Relaxed structures: Pnma GdAlO3(001) on Pm-3m BaSnO3(110)

2 cells of GdAlO3(001) on 3 of BaSnO3(110), with [010] along [1-11]; the film is strained by −3.5% and −4.3% in the plane and +2.5% along its normal. The learned potential PET-MAD placed the film on the substrate, for up to three pairs of terminations. DFT then relaxed up to 6 Å on each side of the interface, with the rest of the substrate held and the rest of the film rigid, and the same atoms of each slab alone.

The interface (28 Al, 21 Ba, 28 Gd, 147 O and 21 Sn atoms), relaxed in r2SCAN+rVV10:
245
Lattice="4.1233 5.8312 0 -8.2465 5.8312 0 0 0 53.76" pbc="T T F"
O -6.184 4.471 7.453
O -2.061 4.47 7.453
O 2.063 4.471 7.453
Ba -4.122 5.684 8.461
Ba 0.001 5.684 8.461
Ba -4.122 11.515 8.461
O 0.001 2.621 8.605
O -4.122 8.452 8.605
O 0.001 8.452 8.605
Sn -2.06 2.974 8.702
Sn 2.063 2.974 8.702
Sn -2.06 8.805 8.702
O -6.185 7.136 9.9
O -2.061 7.136 9.9
O 2.062 7.136 9.9
O -2.065 4.23 10.273
O 2.058 4.23 10.273
O -2.065 10.061 10.273
O -0.001 0.017 11.532
Sn -6.185 5.826 11.536
O -4.124 5.848 11.532
Sn -2.062 5.826 11.536
O -0.001 5.848 11.532
Sn 2.061 5.826 11.536
Ba -0.002 2.889 11.583
Ba -4.126 8.72 11.583
Ba -0.003 8.72 11.583
O -2.062 1.458 13.005
O -6.185 4.373 13.005
O -2.062 4.373 13.005
O 2.062 4.373 13.005
O -6.185 7.289 13.005
O -2.062 7.289 13.005
Ba 0 0 14.463
O -4.123 2.916 14.463
Sn -2.062 2.916 14.463
O 0 2.916 14.463
Sn 2.062 2.916 14.463
Ba -4.123 5.831 14.463
Ba 0 5.831 14.463
O -4.123 8.747 14.463
Sn -2.062 8.747 14.463
O -2.062 1.458 15.92
O -6.185 4.373 15.92
O -2.062 4.373 15.92
O 2.062 4.373 15.92
O -6.185 7.289 15.92
O -2.062 7.289 15.92
O 0 0 17.378
Ba -4.123 2.916 17.378
Ba 0 2.916 17.378
Sn -6.185 5.831 17.378
O -4.123 5.831 17.378
Sn -2.062 5.831 17.378
O 0 5.831 17.378
Sn 2.062 5.831 17.378
Ba -4.123 8.747 17.378
O -2.062 1.458 18.836
O -6.185 4.373 18.836
O -2.062 4.373 18.836
O 2.062 4.373 18.836
O -6.185 7.289 18.836
O -2.062 7.289 18.836
Ba 0 0 20.294
O -4.123 2.916 20.294
Sn -2.062 2.916 20.294
O 0 2.916 20.294
Sn 2.062 2.916 20.294
Ba -4.123 5.831 20.294
Ba 0 5.831 20.294
O -4.123 8.747 20.294
Sn -2.062 8.747 20.294
O -2.062 1.458 21.752
O -6.185 4.373 21.752
O -2.062 4.373 21.752
O 2.062 4.373 21.752
O -6.185 7.289 21.752
O -2.062 7.289 21.752
O 0.006 0.013 23.16
Ba -0.023 2.925 23.192
Sn -6.173 5.821 23.205
O -4.139 5.842 23.167
Sn -2.074 5.824 23.196
O 0.011 5.841 23.157
Sn 2.058 5.847 23.195
Ba -4.076 8.726 23.215
Ba -0.018 8.745 23.235
O -2.054 4.267 24.515
O 2.077 4.435 24.716
O -2.11 7.264 24.684
O -2.074 10.199 24.684
O 2.111 7.224 24.757
O -6.173 7.255 24.765
O 0.059 2.877 26.029
Ba -8.203 5.818 25.953
Ba -0.164 5.811 25.996
O -0.026 8.598 26.012
O -4.117 8.741 26.047
Sn -2.085 2.904 26.149
Sn 2.077 2.983 26.088
Ba -4.086 5.814 26.103
Sn -2.04 8.744 26.247
O -2.235 4.558 27.188
O -6.024 4.448 27.633
O -2.047 7.312 27.718
O -2.191 1.984 28.015
O 2.409 3.553 28.032
O -7.878 6.341 28.326
O 0.059 5.458 28.403
O -4.345 6.181 28.737
O 0.082 2.967 29.168
Al -0.905 1.457 29.274
Gd -1.743 4.301 29.26
Al -5.161 4.566 29.256
Al -2.984 7.27 29.302
Gd 0.039 7.406 29.297
Al 1.142 4.419 29.35
Gd -4.057 10.271 29.396
Gd -6.224 7.394 29.469
O 2.297 5.774 29.687
O -2.051 8.844 29.714
O -3.827 3.952 30.31
O -2.054 6.267 30.439
O 2.086 3.454 30.647
O -1.877 2.351 30.72
O -5.965 5.369 30.683
O -4.107 7.819 30.729
O 0.207 1.011 30.798
O 0.121 4.934 30.938
O -0.016 7.411 31.576
O -4.02 10.246 31.648
Gd 0.089 2.95 31.98
Al -3.057 2.985 31.963
Gd -3.997 5.852 31.973
Al -0.973 5.907 32.005
Gd 2.064 5.963 31.963
Gd -2.105 8.875 32.004
Al -7.179 5.91 32.074
Al -5.097 8.826 32.052
O -2.047 4.452 32.355
O -6.08 7.332 32.413
O -4.333 3.609 33.157
O 2.148 4.025 33.217
O -2.021 6.923 33.151
O -0.188 0.627 33.297
O -2.284 2.093 33.449
O -6.385 4.989 33.469
O 0.063 5.516 33.54
O -4.007 8.41 33.5
O -0.015 3.039 34.28
O -4.139 5.955 34.28
Al -0.979 1.528 34.682
Gd -1.872 4.338 34.69
Al -5.103 4.444 34.682
Al 1.083 4.444 34.682
Gd -5.995 7.253 34.69
Al -3.041 7.36 34.682
Gd -0.085 7.466 34.679
Gd -4.209 10.382 34.679
O 2.181 5.848 35.086
O -1.942 8.764 35.086
O 0.354 0.919 35.845
O 2.135 3.356 35.81
O -3.769 3.835 35.845
O -1.988 6.272 35.81
O -1.707 2.376 36.193
O 0.074 4.814 36.227
O -5.831 5.291 36.193
O -4.049 7.73 36.227
O 0.118 7.307 36.952
O -4.005 10.222 36.952
Gd 0.189 2.881 37.349
Gd -3.934 5.796 37.349
Al -3.041 2.986 37.355
Al -7.165 5.902 37.355
Al -0.98 5.902 37.355
Gd 1.976 6.009 37.359
Al -5.103 8.818 37.355
Gd -2.147 8.925 37.359
O -2.077 4.497 37.757
O -6.201 7.413 37.757
O -0.251 0.681 38.515
O -4.374 3.596 38.515
O 2.09 4.074 38.481
O -2.033 6.99 38.481
O -2.313 2.139 38.865
O -6.437 5.054 38.865
O 0.028 5.532 38.899
O -4.095 8.447 38.899
O -0.015 3.039 39.622
O -4.139 5.955 39.622
Al -0.979 1.528 40.024
Gd -1.872 4.338 40.032
Al -5.103 4.444 40.024
Al 1.083 4.444 40.024
Gd -5.995 7.253 40.032
Al -3.041 7.36 40.024
Gd -0.085 7.466 40.021
Gd -4.209 10.382 40.021
O 2.181 5.848 40.428
O -1.942 8.764 40.428
O 2.157 3.352 41.106
O -1.967 6.268 41.106
O 0.272 0.991 41.295
O -3.851 3.907 41.295
O -1.758 2.483 41.398
O -5.881 5.398 41.398
O 0.101 4.806 41.598
O -4.022 7.722 41.598
O 0.09 7.328 42.271
O -4.034 10.244 42.271
Gd 0.102 2.888 42.744
Al -3.015 2.967 42.685
Gd -4.022 5.804 42.744
Al -7.138 5.883 42.685
Al -0.959 5.884 42.68
Gd 2.071 5.93 42.665
Al -5.082 8.799 42.68
Gd -2.052 8.845 42.665
O -2.046 4.473 43.081
O -6.169 7.389 43.081
O 2.075 4.008 43.731
O -2.048 6.923 43.731
O -2.051 1.981 43.851
O -6.175 4.897 43.851
O -0.038 0.558 44.152
O -4.162 3.474 44.152
O 0.076 5.45 44.314
O -4.048 8.365 44.314
O 0.064 2.971 45.243
O -4.059 5.887 45.243
Al 1.291 4.391 45.323
Gd -1.972 4.462 45.329
Al -2.832 7.307 45.323
Gd -6.095 7.377 45.329
Al -1.187 1.607 45.356
Al -5.31 4.522 45.356
Gd 0.047 7.407 45.508
Gd -4.076 10.322 45.508
O 2.167 5.895 45.841
O -1.956 8.811 45.841
O -1.678 6.307 46.344
O -5.801 9.223 46.344
O -2.352 2.623 46.374
O -6.476 5.539 46.374

The strained slab of Pnma GdAlO3(001) alone (28 Al, 28 Gd and 84 O atoms), relaxed in r2SCAN+rVV10:
140
Lattice="4.1233 5.8312 0 -8.2465 5.8312 0 0 0 32" pbc="T T F"
O 0.332 0.492 6.922
O -3.792 3.407 6.922
O -0.297 5.509 6.949
O -4.421 8.424 6.949
O -0.016 3.014 7.523
O -4.138 5.929 7.523
Gd -2.049 4.442 7.812
Gd -6.172 7.358 7.812
Al -0.813 1.47 7.965
Al -4.936 4.386 7.965
Al 0.842 4.535 7.989
Gd -0.001 7.377 7.993
Al -3.281 7.45 7.989
Gd -4.124 10.292 7.992
O 2.074 5.929 8.058
O -2.05 8.845 8.058
O 2.046 3.493 9.043
O -2.076 6.409 9.043
O -2.003 2.487 9.124
O -6.127 5.403 9.124
O 0.031 1.083 9.489
O -4.093 3.998 9.489
O 0.052 4.947 9.563
O -4.071 7.863 9.564
O 0.017 7.377 10.283
O -4.106 10.293 10.282
Al -3.103 3.021 10.65
Al -7.227 5.936 10.65
Gd 2.051 5.994 10.579
Gd -2.072 8.909 10.578
Gd 0.033 3.002 10.669
Gd -4.091 5.918 10.669
Al -1.028 5.94 10.655
Al -5.151 8.855 10.655
O -2.038 4.459 11.015
O -6.161 7.375 11.015
O 2.045 4.054 11.776
O -2.078 6.969 11.776
O -0.185 0.606 11.972
O -2.227 2.068 12.006
O -4.308 3.522 11.972
O -6.35 4.984 12.006
O 0.013 5.526 12.199
O -4.111 8.442 12.199
O -0.048 3.055 12.927
O -4.171 5.97 12.927
Al -1.012 1.544 13.329
Gd -1.905 4.353 13.336
Al -5.135 4.459 13.329
Al 1.05 4.46 13.329
Gd -6.028 7.269 13.336
Al -3.074 7.375 13.329
Gd -0.118 7.482 13.326
Gd -4.242 10.397 13.326
O 2.148 5.864 13.732
O -1.975 8.779 13.732
O 0.321 0.935 14.492
O 2.102 3.372 14.457
O -3.802 3.85 14.492
O -2.021 6.287 14.457
O -1.74 2.391 14.84
O -5.864 5.307 14.84
O 0.041 4.829 14.874
O -4.082 7.745 14.874
O 0.085 7.322 15.599
O -4.038 10.238 15.599
Gd 0.156 2.896 15.996
Al -3.074 3.002 16.002
Gd -3.967 5.812 15.996
Al -7.198 5.917 16.002
Al -1.013 5.918 16.002
Gd 1.943 6.025 16.006
Al -5.136 8.833 16.002
Gd -2.18 8.94 16.006
O -2.11 4.513 16.404
O -6.233 7.428 16.404
O 2.057 4.09 17.128
O -2.066 7.005 17.128
O -0.284 0.696 17.162
O -4.407 3.612 17.162
O -2.346 2.154 17.512
O -6.47 5.07 17.512
O -0.005 5.547 17.546
O -4.128 8.463 17.546
O -0.048 3.055 18.269
O -4.171 5.97 18.269
Al -1.012 1.544 18.671
Gd -1.905 4.353 18.678
Al -5.135 4.459 18.671
Al 1.05 4.46 18.671
Gd -6.028 7.269 18.678
Al -3.074 7.375 18.671
Gd -0.118 7.482 18.668
Gd -4.242 10.397 18.668
O 2.148 5.864 19.074
O -1.975 8.779 19.074
O 2.124 3.368 19.753
O -1.999 6.284 19.753
O 0.239 1.007 19.942
O -3.884 3.922 19.942
O -1.791 2.498 20.045
O -5.914 5.414 20.045
O 0.068 4.822 20.245
O -4.055 7.737 20.245
O 0.057 7.344 20.918
O -4.066 10.259 20.918
Al -3.048 2.983 21.332
Al -7.171 5.898 21.332
Al -0.992 5.899 21.327
Gd 2.038 5.945 21.312
Al -5.115 8.815 21.327
Gd -2.085 8.861 21.312
Gd 0.069 2.904 21.391
Gd -4.055 5.819 21.391
O -2.079 4.489 21.728
O -6.202 7.404 21.728
O 2.042 4.023 22.378
O -2.081 6.939 22.378
O -2.084 1.997 22.497
O -6.208 4.912 22.497
O -0.071 0.574 22.799
O -4.194 3.49 22.799
O 0.043 5.465 22.961
O -4.081 8.381 22.961
O 0.031 2.986 23.89
O -4.092 5.902 23.89
Al -1.22 1.622 24.003
Al 1.258 4.407 23.97
Al -5.343 4.538 24.003
Gd -2.005 4.477 23.976
Al -2.865 7.322 23.97
Gd -6.128 7.393 23.976
Gd 0.015 7.422 24.155
Gd -4.109 10.338 24.155
O 2.134 5.911 24.488
O -1.989 8.826 24.488
O -2.385 2.639 25.021
O -6.509 5.555 25.021
O -1.711 6.322 24.991
O -5.834 9.238 24.991

The interface (28 Al, 21 Ba, 28 Gd, 147 O and 21 Sn atoms), relaxed in r2SCAN+rVV10:
245
Lattice="4.1233 5.8312 0 -8.2465 5.8312 0 0 0 53.76" pbc="T T F"
O -6.184 4.471 7.453
O -2.061 4.47 7.453
O 2.063 4.471 7.453
Ba -4.122 5.684 8.461
Ba 0.001 5.684 8.461
Ba -4.122 11.515 8.461
O 0.001 2.621 8.605
O -4.122 8.452 8.605
O 0.001 8.452 8.605
Sn -2.06 2.974 8.702
Sn 2.063 2.974 8.702
Sn -2.06 8.805 8.702
O -6.185 7.136 9.901
O -2.061 7.136 9.901
O 2.062 7.136 9.901
O -2.065 4.23 10.273
O 2.058 4.23 10.273
O -2.065 10.061 10.273
O -0.001 0.017 11.532
Sn -6.185 5.826 11.536
O -4.124 5.848 11.532
Sn -2.062 5.826 11.536
O -0.001 5.848 11.532
Sn 2.061 5.826 11.536
Ba -0.002 2.889 11.583
Ba -4.126 8.72 11.583
Ba -0.003 8.72 11.583
O -2.062 1.458 13.005
O -6.185 4.373 13.005
O -2.062 4.373 13.005
O 2.062 4.373 13.005
O -6.185 7.289 13.005
O -2.062 7.289 13.005
Ba 0 0 14.463
O -4.123 2.916 14.463
Sn -2.062 2.916 14.463
O 0 2.916 14.463
Sn 2.062 2.916 14.463
Ba -4.123 5.831 14.463
Ba 0 5.831 14.463
O -4.123 8.747 14.463
Sn -2.062 8.747 14.463
O -2.062 1.458 15.921
O -6.185 4.373 15.921
O -2.062 4.373 15.921
O 2.062 4.373 15.921
O -6.185 7.289 15.921
O -2.062 7.289 15.921
O 0 0 17.378
Ba -4.123 2.916 17.378
Ba 0 2.916 17.378
Sn -6.185 5.831 17.378
O -4.123 5.831 17.378
Sn -2.062 5.831 17.378
O 0 5.831 17.378
Sn 2.062 5.831 17.378
Ba -4.123 8.747 17.378
O -2.062 1.458 18.836
O -6.185 4.373 18.836
O -2.062 4.373 18.836
O 2.062 4.373 18.836
O -6.185 7.289 18.836
O -2.062 7.289 18.836
Ba 0 0 20.294
O -4.123 2.916 20.294
Sn -2.062 2.916 20.294
O 0 2.916 20.294
Sn 2.062 2.916 20.294
Ba -4.123 5.831 20.294
Ba 0 5.831 20.294
O -4.123 8.747 20.294
Sn -2.062 8.747 20.294
O -2.062 1.458 21.752
O -6.185 4.373 21.752
O -2.062 4.373 21.752
O 2.062 4.373 21.752
O -6.185 7.289 21.752
O -2.062 7.289 21.752
Ba -4.078 8.753 23.105
O -0.019 0.017 23.152
Ba -0.013 2.911 23.206
Sn -6.2 5.807 23.218
Sn -2.075 5.83 23.208
O 0.022 5.816 23.202
Sn 2.076 5.849 23.206
O -4.13 5.87 23.177
Ba -0.01 8.742 23.237
O -2.006 10.057 24.482
O -2.071 4.367 24.677
O 2.109 4.481 24.746
O -1.976 7.179 24.742
O -2.026 1.46 24.812
O -6.389 7.137 24.814
O -4.154 8.424 25.614
O 0.09 3.095 25.973
Ba -0.055 5.875 26.008
O 0.002 8.61 26.042
Sn -6.104 8.752 26.017
Ba -4.192 5.679 26.064
Sn -2.173 8.71 26.122
Sn -2.028 3.003 26.211
Ba 3.977 5.874 26.214
O -2.446 10.374 27.109
O -2.28 4.333 27.699
O -5.336 9.067 27.848
O -2.56 7.694 27.941
O -0.87 2.193 28.289
O 1.07 5.336 28.297
O -4.766 5.505 28.513
O 3.784 5.639 28.912
O -0.288 8.575 28.956
Al -3.591 4.38 29.309
Al 2.446 4.365 29.263
Gd -2.452 10.209 29.288
Gd -0.612 4.237 29.359
Al -1.523 7.347 29.42
Gd -4.51 7.426 29.38
Al 0.327 1.388 29.497
Gd 1.558 7.178 29.557
O 1.316 2.897 29.694
O -2.469 5.816 29.723
O -6.7 6.306 30.532
O -2.563 3.394 30.589
O -4.538 9.533 30.585
O -0.375 6.677 30.708
O -2.39 8.246 30.703
O -4.637 4.718 30.93
O 1.79 5.238 30.853
O -0.63 1.758 30.956
O -0.443 4.254 31.68
O -4.539 7.181 31.657
Gd 1.47 2.923 32.011
Al -5.65 5.785 32.05
Gd -2.637 5.805 32.016
Al -3.624 8.698 32.044
Al -1.553 2.87 32.114
Gd 3.685 5.646 32.079
Al 0.495 5.764 32.097
Gd -0.452 8.65 32.066
O -2.631 10.185 32.435
O 1.464 7.281 32.468
O -2.557 3.909 33.244
O -6.67 6.827 33.216
O -0.784 6.313 33.305
O -4.903 9.26 33.264
O 1.301 4.881 33.537
O -2.812 7.806 33.497
O -0.49 2.443 33.593
O -4.621 5.358 33.589
O 3.552 5.817 34.339
O -0.571 8.733 34.339
Al 0.527 1.391 34.741
Al -3.597 4.306 34.741
Al 2.588 4.306 34.742
Gd -0.641 4.413 34.739
Gd 1.695 7.115 34.749
Al -1.535 7.221 34.742
Gd -4.765 7.328 34.739
Gd -2.428 10.031 34.749
O 1.625 2.795 35.145
O -2.498 5.71 35.145
O -2.544 3.218 35.869
O -6.667 6.134 35.869
O -0.202 6.612 35.904
O -4.325 9.528 35.904
O -0.481 1.76 36.287
O -4.605 4.676 36.287
O 1.86 5.153 36.252
O -2.264 8.069 36.252
O -0.438 4.253 37.011
O -4.561 7.169 37.011
Al -1.536 2.848 37.414
Gd 1.42 2.956 37.418
Gd 3.756 5.658 37.408
Al -5.659 5.764 37.414
Al 0.526 5.764 37.414
Gd -2.703 5.871 37.418
Gd -0.367 8.574 37.408
Al -3.597 8.68 37.414
O 1.49 7.275 37.816
O -2.633 10.191 37.816
O -2.589 3.936 38.54
O -6.712 6.852 38.54
O -0.807 6.374 38.574
O -4.93 9.289 38.574
O 1.254 4.916 38.924
O -2.869 7.832 38.924
O -0.527 2.478 38.958
O -4.651 5.394 38.958
O 3.552 5.817 39.681
O -0.571 8.733 39.681
Al 0.527 1.391 40.083
Al -3.597 4.306 40.083
Al 2.588 4.306 40.083
Gd -0.641 4.413 40.081
Gd 1.695 7.115 40.091
Al -1.535 7.221 40.083
Gd -4.765 7.328 40.081
Gd -2.428 10.031 40.091
O 1.625 2.795 40.487
O -2.498 5.71 40.487
O -2.566 3.227 41.203
O -6.69 6.143 41.203
O -0.186 6.622 41.223
O -4.309 9.537 41.223
O -0.526 1.747 41.607
O -4.649 4.662 41.607
O 1.886 5.184 41.59
O -2.237 8.099 41.59
O -0.415 4.241 42.309
O -4.538 7.156 42.309
Al -1.526 2.839 42.739
Gd 1.425 2.938 42.725
Al -5.649 5.755 42.739
Al 0.536 5.754 42.744
Gd -2.698 5.853 42.725
Al -3.588 8.67 42.744
Gd 3.715 5.69 42.784
Gd -0.409 8.606 42.784
O 1.455 7.291 43.176
O -2.668 10.207 43.176
O -2.544 3.923 43.825
O -0.825 6.339 43.836
O -6.667 6.838 43.825
O -4.948 9.254 43.836
O -0.464 2.364 44.245
O 1.349 4.91 44.236
O -4.587 5.279 44.245
O -2.774 7.825 44.236
Al 0.707 1.367 45.371
Al 2.676 4.145 45.375
Al -3.416 4.282 45.371
O 3.499 5.848 45.352
Al -1.448 7.061 45.375
Gd 1.613 7.19 45.414
O -0.624 8.764 45.352
Gd -2.51 10.106 45.414
Gd -0.48 4.295 45.534
Gd -4.604 7.211 45.534
O 1.353 2.997 45.963
O -2.771 5.913 45.963
O -2.242 3.278 46.351
O -6.366 6.193 46.351
O -0.105 6.294 46.354
O -4.229 9.209 46.354

The strained slab of Pnma GdAlO3(001) alone (28 Al, 28 Gd and 84 O atoms), relaxed in r2SCAN+rVV10:
140
Lattice="4.1233 5.8312 0 -8.2465 5.8312 0 0 0 32" pbc="T T F"
O -0.795 2.404 6.988
O 1.199 5.228 6.985
O -4.918 5.32 6.988
O -2.924 8.143 6.985
O 3.84 5.618 7.436
O -0.283 8.533 7.437
Gd 1.562 7.228 7.856
Gd -2.561 10.143 7.856
Al 0.362 1.421 7.989
O 1.687 2.768 8.002
Al -3.761 4.336 7.988
Gd -0.525 4.33 7.957
Al 2.513 4.466 7.985
O -2.436 5.684 8.002
Gd -4.648 7.245 7.957
Al -1.61 7.381 7.985
O -2.608 3.379 9.166
O -6.731 6.294 9.167
O -0.324 6.613 9.17
O -4.448 9.528 9.17
O -0.533 1.812 9.51
O -4.657 4.728 9.51
O 1.85 5.187 9.504
O -2.273 8.102 9.504
O -0.403 4.246 10.238
O -4.526 7.162 10.238
Gd 1.515 2.894 10.572
Gd -2.609 5.81 10.573
Al -1.522 2.857 10.657
Gd 3.742 5.691 10.669
Al -5.646 5.772 10.657
Al 0.536 5.765 10.653
Gd -0.381 8.606 10.669
Al -3.587 8.68 10.652
O 1.509 7.267 11.047
O -2.614 10.183 11.047
O -2.51 3.913 11.818
O -0.779 6.34 11.831
O -6.633 6.829 11.818
O -4.903 9.256 11.831
O 1.297 4.889 12.147
O -2.827 7.805 12.147
O -0.456 2.432 12.162
O -4.58 5.348 12.162
O 3.578 5.808 12.926
O -0.545 8.723 12.926
Al 0.553 1.381 13.328
Al -3.57 4.297 13.328
Al 2.615 4.297 13.328
Gd -0.615 4.403 13.325
Gd 1.722 7.106 13.335
Al -1.509 7.212 13.328
Gd -4.738 7.319 13.325
Gd -2.401 10.021 13.335
O 1.652 2.785 13.732
O -2.472 5.701 13.732
O -2.517 3.209 14.456
O -6.641 6.124 14.456
O -0.176 6.603 14.491
O -4.299 9.519 14.491
O 1.886 5.144 14.839
O -2.237 8.06 14.839
O -0.455 1.751 14.873
O -4.578 4.667 14.873
O -0.411 4.244 15.598
O -4.535 7.159 15.598
Al -1.509 2.839 16.001
Gd 1.447 2.946 16.005
Gd 3.783 5.649 15.995
Al -5.632 5.755 16.001
Al 0.552 5.755 16.001
Gd -2.677 5.862 16.005
Gd -0.34 8.565 15.995
Al -3.571 8.67 16.001
O 1.517 7.266 16.403
O -2.607 10.181 16.403
O -2.562 3.927 17.127
O -6.686 6.843 17.127
O -0.78 6.364 17.161
O -4.904 9.28 17.161
O -0.501 2.469 17.545
O 1.28 4.907 17.511
O -4.624 5.385 17.545
O -2.843 7.822 17.511
O 3.578 5.808 18.268
O -0.545 8.723 18.268
Al 0.553 1.381 18.67
Al -3.57 4.297 18.67
Al 2.615 4.297 18.67
Gd -0.615 4.403 18.667
Gd 1.722 7.106 18.677
Al -1.509 7.212 18.67
Gd -4.738 7.319 18.667
Gd -2.401 10.021 18.677
O 1.652 2.785 19.073
O -2.472 5.701 19.073
O -2.54 3.218 19.79
O -6.663 6.133 19.79
O -0.159 6.612 19.809
O -4.283 9.528 19.809
O -0.499 1.738 20.194
O -4.623 4.653 20.194
O 1.912 5.174 20.177
O -2.211 8.09 20.177
O -0.388 4.231 20.896
O -4.511 7.147 20.896
Al -1.499 2.83 21.326
Gd 1.452 2.928 21.312
Al -5.623 5.745 21.326
Al 0.562 5.745 21.331
Gd -2.672 5.844 21.312
Al -3.561 8.661 21.331
Gd 3.741 5.681 21.371
Gd -0.382 8.596 21.371
O 1.482 7.282 21.763
O -2.642 10.197 21.763
O -2.517 3.914 22.412
O -0.798 6.329 22.422
O -6.64 6.829 22.412
O -4.921 9.245 22.422
O -0.437 2.354 22.832
O 1.376 4.901 22.822
O -4.561 5.27 22.832
O -2.748 7.816 22.822
O 3.526 5.839 23.938
O -0.597 8.755 23.938
Al 0.734 1.357 23.958
Al 2.702 4.136 23.961
Al -3.39 4.273 23.958
Al -1.421 7.052 23.961
Gd 1.64 7.181 24.001
Gd -2.484 10.097 24.001
Gd -0.454 4.286 24.121
Gd -4.577 7.202 24.121
O 1.379 2.988 24.549
O -2.744 5.904 24.549
O -2.216 3.268 24.938
O -6.339 6.184 24.938
O -0.079 6.284 24.941
O -4.202 9.2 24.941
